Relaxed crystal structures

EuNi2P2 (I4/mmm), relaxed in r2SCAN:
{"group": "I4/mmm", "cell": {"a": 3.928, "c": 9.485}, "sites": [["Eu", "2a", 0, 0, 0], ["Ni", "4d", 0, 0.5, 0.25], ["P", "4e", 0, 0, 0.3717]]}

EuIr2P2 (P4/nmm), relaxed in r2SCAN:
{"group": "P4/nmm", "origin": 2, "cell": {"a": 4.153, "c": 9.568}, "sites": [["Eu", "2c", 0.25, 0.25, 0.2608], ["Ir", "2a", 0.75, 0.25, 0], ["Ir", "2c", 0.25, 0.25, 0.6142], ["P", "2b", 0.75, 0.25, 0.5], ["P", "2c", 0.25, 0.25, 0.8618]]}

EuIr2P2 (I4/mmm), relaxed in r2SCAN:
{"group": "I4/mmm", "cell": {"a": 3.926, "c": 11.694}, "sites": [["Eu", "2a", 0, 0, 0], ["Ir", "4d", 0, 0.5, 0.25], ["P", "4e", 0, 0, 0.3616]]}

CaIr2P2 (I4/mmm), no spin, relaxed in r2SCAN:
{"group": "I4/mmm", "cell": {"a": 3.999, "c": 9.779}, "sites": [["Ca", "2a", 0, 0, 0], ["Ir", "4d", 0, 0.5, 0.25], ["P", "4e", 0, 0, 0.3851]]}

Eu2Ir5P2 (R-3m), relaxed in r2SCAN:
{"group": "R-3m", "cell": {"a": 5.552, "c": 34.426}, "sites": [["Eu", "6c", 0, 0, 0.0519], ["Eu", "6c", 0, 0, 0.1497], ["Ir", "3b", 0, 0, 0.5], ["Ir", "9e", 0.5, 0, 0], ["Ir", "18h", 0.4982, 0.5018, 0.1023], ["P", "6c", 0, 0, 0.2808], ["P", "6c", 0, 0, 0.3858]]}

EuIr2P (R-3m), relaxed in r2SCAN:
{"group": "R-3m", "cell": {"a": 5.59, "c": 22.682}, "sites": [["Eu", "3a", 0, 0, 0], ["Eu", "6c", 0, 0, 0.1406], ["P", "3b", 0, 0, 0.5], ["P", "6c", 0, 0, 0.3314], ["Ir", "18h", 0.4985, 0.5015, 0.0752]]}

EuIr3P (P4/nmm), relaxed in r2SCAN:
{"group": "P4/nmm", "origin": 1, "cell": {"a": 5.72, "c": 5.197}, "sites": [["Eu", "2a", 0, 0, 0], ["Ir", "4e", 0.25, 0.25, 0.5], ["Ir", "2c", 0, 0.5, 0.1646], ["P", "2c", 0, 0.5, 0.7398]]}

EuIr3P (I4mm), relaxed in r2SCAN:
{"group": "I4mm", "cell": {"a": 4.017, "c": 10.493}, "sites": [["Eu", "2a", 0, 0, 0], ["Ir", "4b", 0, 0.5, 0.2493], ["Ir", "2a", 0, 0, 0.4213], ["P", "2a", 0, 0, 0.6342]]}

EuIr3P (P4/nmm), relaxed in r2SCAN:
{"group": "P4/nmm", "origin": 2, "cell": {"a": 4.019, "c": 10.49}, "sites": [["Eu", "2c", 0.25, 0.25, 0.2579], ["Ir", "2a", 0.75, 0.25, 0], ["Ir", "2b", 0.75, 0.25, 0.5], ["Ir", "2c", 0.25, 0.25, 0.6636], ["P", "2c", 0.25, 0.25, 0.8751]]}

EuIr3P (I4/mmm), relaxed in r2SCAN:
{"group": "I4/mmm", "cell": {"a": 4.046, "c": 20.763}, "sites": [["Eu", "4e", 0, 0, 0.3821], ["Ir", "4c", 0, 0.5, 0], ["Ir", "4d", 0, 0.5, 0.25], ["Ir", "4e", 0, 0, 0.0816], ["P", "4e", 0, 0, 0.188]]}
